Relaxed structures: amorphous Ge30Sb25Te45

A learned potential made each cell by melting and quenching, and DFT then relaxed it at 0 K.

A cell of the glass, with its volume free (Ge29Sb24Te44), relaxed in r2SCAN+rVV10:
97
Lattice="14.5039 0 0 0 14.5039 0 0 0 14.5039" pbc="T T T"
Sb 13.002 3.8 0.013
Te 7.271 8.375 0.045
Ge 4.533 3.372 0.171
Te 2.938 14.416 0.24
Te 4.123 6.118 0.338
Te 3.744 9.772 0.347
Ge 2.181 11.844 0.399
Sb 13.104 11.032 0.53
Sb 12.343 14.282 0.843
Ge 1.537 5.834 0.968
Sb 13.357 8.107 0.991
Ge 7.237 10.836 1.014
Ge 9.208 1.521 1.588
Te 9.723 11.538 1.647
Ge 11.558 2.23 1.674
Sb 0.654 3.357 1.897
Te 10.742 6.41 1.917
Te 7.588 3.66 2.062
Ge 0.354 0.153 2.452
Te 0.636 11.739 2.54
Sb 7.18 14.143 2.625
Sb 7.325 7.547 2.793
Te 1.005 7.661 2.9
Ge 3.521 9.205 3.02
Sb 4.562 6.563 3.111
Te 4.435 12.956 3.17
Te 6.27 10.196 3.443
Ge 9.649 4.648 3.568
Ge 11.808 13.269 3.657
Ge 6.398 1.934 3.759
Ge 2.663 0.289 3.877
Te 3.903 2.667 3.894
Sb 13.608 4.807 3.868
Sb 9.777 10.032 4.191
Sb 11.59 2.767 4.295
Te 12.384 10.86 4.821
Te 13.627 0.284 4.905
Sb 9.637 0.013 5.07
Te 8.125 5.595 5.525
Sb 8.213 11.991 5.722
Te 0.779 3.71 5.887
Te 2.369 9.968 6.026
Sb 7.723 2.294 6.052
Ge 0.432 12.347 6.053
Ge 4.303 12.032 6.225
Te 4.36 6.191 6.409
Te 2.465 14.109 6.492
Te 12.502 6.709 6.565
Sb 1.499 6.273 6.759
Ge 5.078 3.495 6.943
Sb 9.801 7.667 6.919
Te 5.995 0.229 7.173
Te 6.814 9.475 7.258
Te 10.932 14.361 7.62
Ge 9.695 12.039 7.988
Te 10.545 3.13 8.286
Ge 3.005 9.48 8.525
Te 3.005 2.762 8.606
Te 14.171 12.293 8.643
Te 11.13 9.946 8.784
Sb 5.032 7.661 8.978
Sb 14.072 0.592 9.141
Te 6.72 4.368 9.059
Ge 1.838 5.063 9.136
Te 3.948 11.925 9.125
Sb 10.083 5.851 9.3
Sb 12.812 6.787 9.435
Ge 6.366 10.939 9.402
Ge 7.219 0.292 9.482
Ge 8.415 2.462 9.645
Te 0.745 8.896 9.694
Ge 8.184 12.547 9.865
Te 14.05 4.334 10.148
Te 8.109 7.429 10.813
Te 1.747 14.333 10.751
Ge 4.715 3.471 10.902
Te 3.356 6.246 10.953
Ge 9.774 9.478 11.113
Sb 11.96 0.773 11.194
Te 5.385 0.629 11.265
Te 5.789 9.365 11.441
Te 11.754 12.526 11.673
Ge 8.553 3.05 12.083
Ge 2.06 9.054 12.15
Te 10.762 4.413 12.202
Sb 8.989 11.849 12.298
Te 11.528 8.363 12.748
Te 2.392 3.465 12.897
Te 0.512 11.348 12.884
Ge 1.345 1.056 12.967
Te 6.549 4.515 12.988
Te 0.39 7.125 13.28
Ge 13.422 1.336 13.421
Te 8.985 0.823 13.506
Sb 5.98 12.207 13.538
Ge 9.565 6.605 13.718
Sb 6.267 0.399 14.403

A cell of the glass, with its volume free (Ge31Sb26Te46), relaxed in r2SCAN+rVV10:
103
Lattice="14.9333 0 0 0 14.9333 0 0 0 14.9333" pbc="T T T"
Ge 0.493 1.519 0.04
Ge 4.629 2.431 0.248
Te 6.112 12.011 0.2
Ge 5.641 4.705 0.299
Te 0.731 7.068 0.322
Te 8.22 4.369 0.411
Ge 2.281 3.098 0.725
Ge 12.207 0.176 0.804
Ge 2.63 9.001 0.843
Te 9.908 9.608 0.797
Te 14.796 14.519 1.633
Te 6.026 0.845 1.788
Te 5.036 8.507 1.948
Ge 3.839 12.881 2.004
Te 1.792 11.033 2.384
Ge 12.086 6.458 2.509
Te 13.177 8.896 2.646
Sb 2.216 5.028 2.722
Sb 5.12 5.765 2.713
Ge 10.896 0.511 3.029
Sb 9.865 3.059 3.026
Te 9.291 13.345 3.044
Te 14.305 3.137 3.343
Te 9.442 6.835 3.434
Sb 9.175 9.704 3.494
Sb 6.966 2.821 3.678
Te 2.651 14.761 3.804
Te 5.608 11.881 4.02
Sb 13.36 13.007 4.167
Sb 3.164 9.491 4.545
Ge 13.267 5.254 4.638
Te 0.962 7.729 4.695
Ge 11.744 9.522 4.729
Te 3.102 3.579 5.068
Ge 7.759 13.25 5.178
Te 12.17 0.331 5.326
Ge 0.78 13.679 5.309
Te 10.992 3.876 5.546
Ge 0.621 2.709 5.623
Te 6.828 0.798 5.67
Sb 4.261 13.594 5.932
Ge 9.669 6.282 6.157
Te 4.826 7.328 6.216
Te 12.873 11.276 6.352
Te 12.18 7.541 6.52
Te 2.087 11.669 6.488
Te 7.1 4.592 6.688
Sb 7.826 9.323 6.66
Ge 0.426 0.572 6.961
Sb 2.043 6.392 7.02
Te 14.476 4.488 7.227
Sb 8.949 11.859 7.519
Ge 5.046 2.909 7.597
Sb 8.802 2.527 7.671
Sb 5.157 9.724 7.721
Te 2.743 0.752 8.28
Ge 13.432 14.44 8.319
Te 0.835 8.331 8.828
Te 6.473 12.576 8.786
Sb 11.947 9.133 8.933
Te 3.984 4.822 9.198
Sb 9.071 9.482 9.264
Te 10.243 4.47 9.379
Sb 1.778 3.068 9.618
Te 6.882 1.829 9.655
Te 0.303 12.895 9.685
Sb 8.019 6.318 9.815
Sb 9.647 14.586 9.867
Te 13.614 1.618 10.078
Te 5.068 8.384 10.201
Te 11.521 12.485 10.394
Ge 1.232 6.592 10.848
Te 3.899 12.577 11.102
Te 13.657 5.588 11.192
Sb 6.464 4.281 11.322
Ge 11.948 7.663 11.281
Sb 7.432 13.5 11.331
Ge 14.556 14.567 11.531
Ge 2.712 2.221 11.964
Sb 11.113 3.274 12.034
Ge 4.546 10.228 12.031
Ge 10.507 0.682 12.176
Sb 8.865 11.149 12.172
Sb 9.351 6.964 12.349
Ge 12.339 13.94 12.424
Te 13.348 9.454 12.652
Te 5.096 1.376 12.813
Ge 8.766 4.343 12.798
Ge 0.75 8.162 12.758
Ge 1.405 0.438 12.973
Te 5.285 6.43 13.269
Ge 6.639 10.221 13.333
Te 2.156 4.363 13.35
Ge 2.519 9.766 13.413
Te 0.975 11.805 13.728
Sb 3.227 13.567 13.741
Ge 13.83 5.332 13.98
Te 8.973 0.5 14.224
Te 13.101 2.771 14.606
Sb 7.438 7.973 14.574
Te 12.112 12.549 14.651
Te 11.471 6.275 14.831
Sb 9.129 12.467 14.793

A cell of the glass, with its volume free (Ge29Sb24Te44), relaxed in r2SCAN+rVV10:
97
Lattice="14.6253 0 0 0 14.6253 0 0 0 14.6253" pbc="T T T"
Te 6.636 8.562 0.028
Sb 3.756 6.663 0.529
Te 6.446 4.746 0.65
Sb 2.223 4.15 0.676
Te 4.383 11.821 0.655
Ge 0.244 12.296 0.682
Te 4.915 1.308 0.834
Te 10.867 9.927 0.811
Te 11.314 14.538 0.933
Te 1.685 8.679 0.995
Sb 14.364 5.341 1.334
Ge 6.666 10.754 1.418
Sb 13.298 2.629 1.542
Sb 9.017 12.162 1.485
Ge 7.468 2.39 1.709
Te 1.184 14.51 1.747
Sb 8.283 6.987 1.798
Sb 10.549 3.584 1.999
Te 13.697 11.237 2.962
Sb 4.307 14.154 3.08
Te 11.093 6.114 3.187
Te 7.242 14.244 3.202
Ge 0.166 8.554 3.386
Sb 3.113 4.03 3.482
Te 4.246 6.655 3.685
Ge 6.778 5.925 3.853
Te 6.044 10.1 3.876
Ge 8.355 8.78 4.001
Te 6.992 3.33 4.247
Sb 11.071 14.072 4.536
Te 10.528 2.263 4.601
Te 2.34 9.518 4.8
Te 10.38 10.271 4.836
Sb 1.009 12.133 4.879
Te 0.997 5.131 5.014
Sb 4.347 1.62 5.14
Ge 13.308 3.193 5.201
Sb 7.575 12.423 5.48
Ge 11.987 5.346 5.6
Te 13.591 14.426 5.727
Te 7.372 7.355 6.019
Te 13.36 7.544 6.277
Te 5.022 13.473 6.255
Ge 0.367 10.308 6.84
Te 9.334 14.441 6.818
Te 2.105 0.847 6.862
Ge 2.966 6.957 6.884
Te 4.451 4.538 6.992
Sb 9.626 5.165 6.95
Ge 11.321 9.088 7.038
Ge 4.247 10.829 7.18
Sb 1.596 3.612 7.858
Te 13.168 3.167 7.963
Ge 12.386 0.562 8.097
Te 8.085 10.537 8.145
Te 12.486 11.066 8.213
Te 6.294 1.303 8.362
Ge 10.145 7.334 8.416
Te 4.745 8.433 8.614
Te 2.079 11.624 8.63
Ge 5.917 11.818 9.013
Ge 5.784 5.484 9.087
Sb 9.849 12.599 9.101
Ge 3.681 0.584 9.236
Te 1.488 6.372 9.224
Ge 9.256 4.407 9.592
Ge 6.974 3.378 9.832
Te 12.273 6.93 9.94
Te 14.249 14.386 9.899
Sb 7.242 13.891 10.177
Ge 3.631 5.314 10.386
Sb 8.338 6.877 10.421
Te 2.567 2.815 10.613
Sb 2.888 9.436 10.557
Sb 11.382 3.701 11.054
Sb 10.47 0.88 11.197
Te 9.947 10.469 11.467
Te 5.154 11.018 11.507
Ge 4.507 13.703 11.633
Ge 12.882 0.174 12.093
Sb 10.624 7.591 12.146
Te 6.673 2.508 12.282
Te 4.236 7.01 12.298
Te 14.005 9.975 12.339
Te 1.857 13.466 12.381
Ge 7.507 5.032 12.815
Te 14.095 6.022 13.219
Te 14.025 2.261 13.336
Ge 11.731 11.06 13.254
Te 10.205 4.723 13.476
Sb 8.063 13.048 13.496
Ge 1.729 10.982 13.591
Sb 9.189 1.087 13.763
Ge 1.942 1.09 14.032
Ge 12.842 13.141 13.968
Ge 5.54 13.758 13.956
Ge 13.764 8.321 14.518

A cell of the glass, with its volume free (Ge31Sb26Te46), relaxed in r2SCAN+rVV10:
103
Lattice="14.9205 0 0 0 14.9205 0 0 0 14.9205" pbc="T T T"
Te 6.432 4.934 0.05
Sb 2.386 5.078 0.224
Ge 14.07 10.016 0.367
Sb 9.569 3.328 0.719
Ge 1.366 11.224 0.66
Ge 13.851 3.685 0.762
Ge 1.547 13.76 0.765
Te 8.077 14.654 1.039
Sb 11.962 1.768 1.097
Te 10.586 5.964 1.347
Ge 4.697 12.246 1.84
Te 14.036 13.784 1.812
Sb 13.686 6.195 1.995
Te 3.325 9.925 1.986
Te 0.881 2.44 2.08
Sb 4.293 6.016 2.152
Sb 10.483 13.778 2.219
Sb 6.379 2.209 2.392
Te 8.772 9.696 2.448
Te 12.49 10.091 2.45
Ge 6.773 13.205 2.936
Te 3.028 13.935 2.953
Ge 14.62 11.521 3.33
Te 1.493 6.526 3.409
Ge 13.715 1.208 3.455
Ge 8.887 12.037 3.453
Te 4.339 3.686 3.78
Te 8.735 3.018 3.851
Sb 6.552 9.11 4.242
Sb 10.23 5.998 4.254
Te 7.435 6.423 4.274
Ge 1.1 4.024 4.404
Sb 5.938 0.243 4.527
Te 13.237 4.11 4.548
Sb 10.872 8.697 5.041
Sb 8.813 0.449 5.128
Te 13.377 12.475 5.566
Te 13.555 7.973 5.721
Te 1.672 10.301 5.853
Te 5.208 12.03 5.992
Te 9.413 12.109 6.011
Te 14.871 1.271 6.13
Sb 1.042 13.58 6.285
Ge 1.746 7.547 6.542
Ge 7.333 10.49 6.544
Sb 12.093 0.574 6.585
Te 4.493 7.712 6.571
Te 3.856 1.486 7.131
Ge 13.19 5.159 7.103
Ge 4.311 4.276 7.179
Te 7.138 4.3 7.281
Te 10.177 7.205 7.494
Sb 14.235 10.179 7.464
Te 0.906 4.595 7.708
Ge 3.971 10.178 7.656
Te 8.248 0.222 7.947
Te 11.59 2.897 8.117
Ge 7.444 6.953 8.054
Sb 10.862 9.795 8.897
Ge 12.905 14.354 8.934
Ge 6.473 10.144 9.03
Te 0.408 13.183 9.04
Te 1.276 8.546 9.188
Sb 8.223 2.68 9.367
Ge 4.121 0.708 9.574
Te 4.095 5.493 9.746
Sb 3.905 12.981 9.989
Sb 0.967 5.912 10.182
Ge 8.547 9.385 10.247
Te 6.678 12.594 10.169
Te 11.253 12.743 10.238
Te 12.755 6.056 10.393
Sb 13.029 1.649 10.471
Ge 5.958 1.969 10.638
Te 8.545 6.763 10.605
Te 2.224 1.965 10.996
Sb 12.709 8.842 10.957
Te 4.727 9.092 11.033
Ge 4.28 3.561 11.503
Ge 13.586 12.036 11.566
Sb 10.441 1.138 11.707
Sb 5.96 6.762 12.35
Ge 8.933 9.938 12.616
Ge 3.224 13.277 12.645
Te 14.087 14.515 12.627
Te 10.058 3.777 12.714
Te 6.67 0.701 12.777
Te 1.781 11.006 12.893
Ge 12.385 5.463 13.071
Te 14.439 3.688 13.151
Te 3.013 7.077 13.208
Te 8.893 12.471 13.18
Sb 11.175 8.769 13.395
Ge 2.132 0.464 13.606
Ge 12.526 11.088 13.671
Ge 11.787 0.109 13.833
Sb 4.364 9.694 13.851
Ge 4.36 3.689 14.006
Te 5.366 12.536 14.124
Te 7.226 8.588 14.223
Te 14.493 7.548 14.477
Sb 4.596 1.176 14.673
Ge 11.035 12.774 14.686

A cell of the glass, with its volume free (Ge29Sb24Te44), relaxed in r2SCAN+rVV10:
97
Lattice="14.623 0 0 0 14.623 0 0 0 14.623" pbc="T T T"
Te 0.661 4.391 0.048
Te 5.571 8.319 0.236
Te 5.561 12.783 0.237
Te 12.595 1.178 0.476
Sb 12.506 9.9 1.045
Sb 2.799 7.282 1.198
Ge 14.527 14.073 1.166
Ge 11.889 5.868 1.378
Te 9.58 13.038 1.377
Te 6.915 1.439 1.451
Sb 2.327 1.234 1.678
Ge 4.616 2.758 1.744
Te 10.336 8.03 2.192
Te 2.718 9.962 2.247
Te 7.888 5.31 2.432
Te 0.137 7.088 2.686
Ge 6.209 13.653 2.814
Sb 9.633 3.043 2.937
Sb 10.977 14.577 3.226
Te 13.474 13.23 3.469
Ge 3.786 14.502 3.451
Sb 14.058 9.745 3.59
Te 6.945 10.73 3.636
Sb 11.972 4.591 3.754
Sb 14.098 2.651 3.963
Ge 4.997 3.78 3.993
Sb 5.565 7.998 4.139
Te 3.473 5.879 4.239
Ge 11.794 8.413 4.366
Te 2.412 12.616 4.676
Sb 7.907 6.543 5.069
Te 7.224 0.422 5.344
Te 3.596 1.882 5.28
Ge 9.425 13.595 5.291
Ge 8.63 2.643 5.419
Ge 8.599 11.281 5.538
Ge 6.769 4.235 5.698
Ge 10.605 9.926 5.871
Sb 1.151 3.952 6.004
Te 1.93 8.74 6.012
Te 12.711 1.347 6.09
Sb 11.238 6.416 6.136
Sb 4.873 11.882 6.064
Ge 4.491 9.206 6.335
Te 12.497 11.633 6.395
Te 13.999 6.232 6.966
Sb 0.908 11.042 7.479
Sb 10.157 2.328 7.683
Te 10.18 14.082 7.767
Te 7.467 10.988 7.9
Sb 0.002 2.18 8.12
Te 10.516 8.565 8.07
Sb 5.761 4.314 8.235
Te 7.205 6.753 8.353
Te 3.459 11.622 8.637
Ge 4.97 8.127 8.674
Te 3.246 1.74 8.814
Ge 13.332 4.496 8.918
Ge 7.617 13.579 8.954
Te 2.889 6.578 9.147
Te 13.944 13.62 9.09
Te 7.591 2.332 9.295
Te 10.788 5.269 9.252
Sb 12.317 11.226 9.33
Te 14.565 9.559 9.685
Ge 2.915 13.922 9.848
Te 11.57 1.557 10.882
Te 5.487 9.55 10.948
Te 5.193 13.627 11.082
Sb 9.611 3.483 11.238
Te 13.855 5.63 11.226
Ge 8.379 9.905 11.158
Ge 3.021 2.579 11.27
Ge 3.804 5.052 11.272
Te 8.763 12.622 11.263
Ge 0.903 13.319 11.251
Te 7.574 6.091 12.125
Te 0.867 1.236 12.272
Te 11.38 8.259 12.283
Ge 5.103 7.285 12.386
Sb 11.963 12.602 12.398
Ge 4.748 1.197 12.504
Ge 1.593 5.513 12.453
Ge 13.169 3.174 13.016
Te 1.842 8.104 13.127
Sb 7.3 1.592 13.208
Ge 10.866 10.482 13.576
Ge 10.511 14.563 13.777
Ge 9.353 7.25 13.91
Te 8.307 10.038 13.953
Sb 3.158 14.299 14.026
Te 10.682 4.452 14.114
Ge 7.216 4.254 14.169
Te 14.225 11.9 14.156
Te 4.526 4.473 14.401
Sb 3.85 10.564 14.361
Sb 13.627 7.375 14.6

A cell of the glass, with its volume free (Ge31Sb26Te46), relaxed in r2SCAN+rVV10:
103
Lattice="14.7529 0 0 0 14.7529 0 0 0 14.7529" pbc="T T T"
Sb 10.118 9.199 0.021
Te 13.019 8.69 0.118
Te 11.5 4.817 0.175
Ge 10.185 11.968 0.449
Te 12.775 12.686 0.579
Sb 2.134 0.979 0.822
Ge 5.815 2.472 0.797
Sb 8.278 5.774 0.903
Te 7.28 10.428 0.907
Te 2.405 8.81 1.102
Te 7.564 0.344 1.472
Te 13.81 1.649 1.458
Te 0.759 5.045 1.646
Te 5.851 6.807 2.001
Ge 11.069 2.712 2.059
Te 2.034 13.23 2.143
Ge 12.652 6.496 2.201
Ge 13.587 10.283 2.31
Sb 9.907 7.66 2.501
Te 8.322 3.642 2.796
Te 3.917 2.141 2.875
Ge 9.74 12.411 2.908
Ge 13.784 14.029 2.869
Ge 1.523 7.231 2.987
Sb 5.527 14.248 3.3
Ge 7.224 8.615 3.678
Te 11.215 10.358 3.766
Te 11.112 14.577 3.938
Te 12.292 4.228 3.964
Te 14.15 8.203 4.15
Te 4.467 9.589 4.327
Sb 7.455 12.009 4.331
Ge 9.724 5.113 4.611
Ge 3.246 7.284 4.828
Te 0.135 1.4 5.134
Sb 6.694 1.262 5.237
Sb 4.867 5.131 5.337
Te 14.464 11.936 5.34
Te 7.227 6.609 5.615
Te 3.366 13.486 5.653
Te 0.708 4.984 5.809
Sb 11.851 12.657 6.079
Sb 8.509 13.894 6.224
Ge 12.279 2.02 6.297
Ge 2.155 2.69 6.535
Te 9.219 3.185 6.451
Ge 0.905 13.99 6.452
Te 11.454 6.883 6.677
Sb 5.115 10.704 6.923
Ge 2.184 6.988 7.088
Te 8.822 9.671 7.215
Sb 4.684 0.715 7.322
Ge 13.658 5.71 7.617
Te 2.427 10.086 7.634
Ge 10.467 4.763 8.061
Te 4.124 5.469 8.065
Te 12.446 14.627 8.111
Sb 6.47 8.467 8.187
Ge 6.838 14.062 8.296
Sb 12.732 3.487 8.739
Te 12.3 10.508 8.827
Te 0.214 7.567 8.893
Ge 0.309 14.137 8.898
Te 1.161 1.985 9.005
Ge 10.411 8.359 9.041
Te 8.688 0.886 9.42
Ge 10.053 12.096 9.418
Te 8.683 5.771 9.674
Te 3.68 13.268 9.949
Te 5.141 2.377 10.157
Ge 6.264 12.631 10.261
Sb 3.076 10.488 10.397
Sb 1.557 5.292 10.796
Sb 6.33 9.983 10.766
Sb 12.547 7.098 11.075
Te 9.169 10.186 11.235
Ge 2.992 1.165 11.313
Sb 11.157 2.557 11.301
Te 11.534 13.32 11.412
Ge 7.139 1.34 11.504
Te 3.366 7.276 11.682
Sb 12.534 10.055 11.662
Te 0.645 9.983 11.905
Sb 10.277 5.313 12.046
Sb 13.833 2.425 12.171
Sb 5.679 5.249 12.19
Ge 7.141 13.706 12.386
Ge 14.624 6.307 12.658
Te 7.364 7.404 12.931
Te 2.227 3.435 13.016
Te 0.792 14.143 12.987
Ge 9.563 13.437 13.132
Te 7.792 3.272 13.211
Te 3.817 11.178 13.452
Te 4.462 0.711 13.832
Ge 13.14 0.432 13.95
Te 10.331 1.145 13.917
Ge 13.928 4.342 14.023
Ge 1.986 6.697 14.251
Sb 1.206 11.794 14.486
Sb 4.114 4.894 14.644
Ge 5.504 8.658 14.598
Sb 5.837 12.984 14.677
